Relaxed structures: P6/mmm ThNi2(10-11) on Fm-3m Cu(100)

4 cells of ThNi2(10-11) on 13 of Cu(100), with [2-1-1-3] along [01-3]; the film is strained by +2.8% and −3.9% in the plane and +1.1% along its normal. The learned potential PET-MAD placed the film on the substrate, for up to three pairs of terminations. DFT then relaxed up to 6 Å on each side of the interface, with the rest of the substrate held and the rest of the film rigid, and the same atoms of each slab alone.

The interface (91 Cu, 40 Ni and 20 Th atoms), relaxed in r2SCAN+rVV10:
151
Lattice="2.5239 5.0479 0 -12.6197 7.5718 0 0 0 36" pbc="T T F"
Cu -2.524 2.523 6.525
Cu 0 2.523 6.525
Cu -7.572 5.047 6.525
Cu -5.048 5.047 6.525
Cu -2.524 5.047 6.525
Cu 0 5.047 6.525
Cu 2.524 5.047 6.525
Cu -10.096 7.571 6.525
Cu -7.572 7.571 6.525
Cu -5.048 7.571 6.525
Cu -2.524 7.571 6.525
Cu -10.096 10.095 6.525
Cu -7.572 10.095 6.525
Cu -1.263 1.261 8.243
Cu -3.787 3.784 8.243
Cu -1.263 3.784 8.243
Cu 1.261 3.784 8.243
Cu -8.834 6.308 8.243
Cu -6.311 6.308 8.243
Cu -3.787 6.308 8.243
Cu -1.263 6.308 8.243
Cu -11.358 8.832 8.243
Cu -8.834 8.832 8.243
Cu -6.311 8.832 8.243
Cu -3.787 8.832 8.243
Cu -8.834 11.356 8.243
Cu 0.001 0.001 10.02
Cu -2.523 2.525 10.02
Cu 0.001 2.525 10.02
Cu -7.571 5.049 10.02
Cu -5.047 5.049 10.02
Cu -2.523 5.049 10.02
Cu 0.001 5.049 10.02
Cu -10.095 7.573 10.02
Cu -7.571 7.573 10.02
Cu -5.047 7.573 10.02
Cu -2.523 7.573 10.02
Cu -10.095 10.097 10.02
Cu -7.571 10.097 10.02
Cu -1.262 1.262 11.774
Cu -6.31 3.786 11.774
Cu -3.786 3.786 11.774
Cu -1.262 3.786 11.774
Cu 1.262 3.786 11.774
Cu -8.834 6.31 11.774
Cu -6.31 6.31 11.774
Cu -3.786 6.31 11.774
Cu -1.262 6.31 11.774
Cu -11.358 8.834 11.774
Cu -8.834 8.834 11.774
Cu -6.31 8.834 11.774
Cu -8.834 11.358 11.774
Cu -2.502 2.532 13.528
Cu 0.02 2.539 13.549
Cu -5.064 5.035 13.519
Cu -2.525 5.05 13.525
Cu 0.021 5.065 13.52
Cu -5.07 7.557 13.547
Cu -2.541 7.567 13.529
Cu -7.591 5.039 13.553
Cu -12.596 7.583 13.555
Cu -10.09 7.574 13.569
Cu -7.577 7.557 13.555
Cu -10.087 10.107 13.554
Cu -7.572 10.091 13.571
Cu -1.238 1.291 15.298
Cu -3.783 3.776 15.259
Cu -1.225 3.85 15.276
Cu 1.272 3.848 15.329
Cu -6.316 6.244 15.343
Cu -3.826 6.259 15.276
Cu -1.249 6.327 15.253
Cu -8.834 8.83 15.345
Cu -6.322 8.781 15.335
Cu -3.804 8.808 15.288
Cu -11.34 8.885 15.344
Cu -8.835 11.371 15.342
Cu -8.822 6.293 15.356
Cu -2.555 7.498 16.946
Cu -2.472 2.618 16.978
Cu -2.536 5.082 17.038
Cu -0.023 0.088 17.115
Cu 0.008 2.665 17.077
Cu -7.559 4.908 17.106
Cu -4.985 4.892 17.149
Cu -0.046 5.215 17.142
Cu -5.053 7.432 17.108
Cu -7.54 7.524 17.14
Cu -10.108 7.584 17.094
Cu -7.576 10.057 17.111
Cu -10.08 10.181 17.141
Ni -8.89 6.172 18.803
Ni -11.443 8.888 18.838
Ni -1.191 1.665 18.917
Ni -1.521 4.082 18.941
Ni -3.762 8.37 18.866
Ni -8.724 11.553 19.013
Ni -6.128 8.834 19.081
Ni -3.473 5.787 19.195
Th -3.817 2.354 19.476
Th 1.145 4.053 19.544
Th -6.27 5.98 19.515
Th -8.851 8.812 19.536
Ni -4.426 4.702 21.225
Ni -1.914 1.443 21.284
Ni -6.841 7.955 21.377
Ni -9.426 10.967 21.35
Th -1.796 4.424 21.796
Th -9.243 5.731 21.77
Th -4.161 7.68 21.761
Th -11.861 8.743 21.795
Ni -3.917 2.49 22.306
Ni 1.091 4.296 22.316
Ni -8.967 8.77 22.349
Ni -6.424 5.691 22.354
Ni -0.035 3.088 23.942
Ni -2.558 6.243 23.942
Ni -10.13 7.505 23.942
Ni -5.082 9.398 23.942
Th -4.762 4.249 24.378
Th 0.286 6.142 24.378
Th -7.286 7.404 24.378
Th -9.81 10.559 24.378
Ni -1.922 4.149 24.813
Ni -4.446 7.304 24.813
Ni -12.018 8.566 24.813
Ni -6.97 10.459 24.813
Ni -3.023 2.948 26.51
Ni 2.025 4.84 26.51
Ni -5.547 6.103 26.51
Ni -8.071 9.257 26.51
Th -0.168 2.858 26.895
Th -2.691 6.013 26.895
Th -10.263 7.275 26.895
Th -5.215 9.168 26.895
Ni -4.872 4.038 27.502
Ni 0.176 5.931 27.502
Ni -7.396 7.193 27.502
Ni -9.92 10.348 27.502
Ni -0.993 4.618 29.094
Ni -8.564 5.88 29.094
Ni -3.517 7.773 29.094
Ni -11.088 9.035 29.094
Th -3.287 2.619 29.475
Th 1.761 4.511 29.475
Th -5.811 5.773 29.475
Th -8.335 8.928 29.475
Ni -0.582 2.341 29.56
Ni -3.106 5.496 29.56
Ni -10.678 6.758 29.56
Ni -5.63 8.651 29.56

The strained slab of P6/mmm ThNi2(10-11) alone (40 Ni and 20 Th atoms), relaxed in r2SCAN+rVV10:
60
Lattice="2.5239 5.0479 0 -12.6197 7.5718 0 0 0 24" pbc="T T F"
Ni -1.371 4.966 6.845
Ni -8.943 6.228 6.845
Ni -3.895 8.121 6.845
Ni -11.466 9.383 6.845
Th -3.741 2.746 6.878
Th 1.307 4.639 6.878
Th -6.265 5.901 6.878
Th -8.789 9.056 6.878
Ni -1.003 2.646 7.27
Ni -3.527 5.801 7.27
Ni -11.099 7.063 7.27
Ni -6.051 8.956 7.27
Ni -4.712 4.432 8.841
Ni 0.336 6.325 8.841
Ni -7.236 7.587 8.841
Ni -9.76 10.742 8.841
Th -1.792 4.386 9.454
Th -9.364 5.648 9.454
Th -4.316 7.541 9.454
Th -11.888 8.803 9.454
Ni -3.985 2.417 9.895
Ni 1.063 4.31 9.894
Ni -6.508 5.572 9.894
Ni -9.033 8.727 9.894
Ni -0.024 3.079 11.583
Ni -2.548 6.234 11.583
Ni -10.12 7.496 11.583
Ni -5.072 9.389 11.583
Th -4.752 4.24 12.02
Th 0.296 6.133 12.02
Th -7.276 7.395 12.02
Th -9.8 10.55 12.02
Ni -1.912 4.14 12.454
Ni -4.436 7.295 12.454
Ni -12.008 8.557 12.454
Ni -6.96 10.45 12.454
Ni -3.013 2.939 14.151
Ni 2.035 4.832 14.151
Ni -5.537 6.093 14.151
Ni -8.061 9.248 14.151
Th -0.157 2.849 14.536
Th -2.681 6.005 14.536
Th -10.253 7.266 14.536
Th -5.205 9.159 14.536
Ni -4.862 4.029 15.143
Ni 0.186 5.922 15.143
Ni -7.386 7.184 15.143
Ni -9.91 10.338 15.143
Ni -0.983 4.609 16.734
Ni -8.554 5.871 16.734
Ni -3.506 7.764 16.734
Ni -11.078 9.026 16.734
Th -3.277 2.61 17.116
Th 1.771 4.502 17.116
Th -5.801 5.764 17.116
Th -8.325 8.919 17.116
Ni -0.572 2.332 17.201
Ni -3.096 5.487 17.201
Ni -10.668 6.749 17.201
Ni -5.62 8.642 17.201
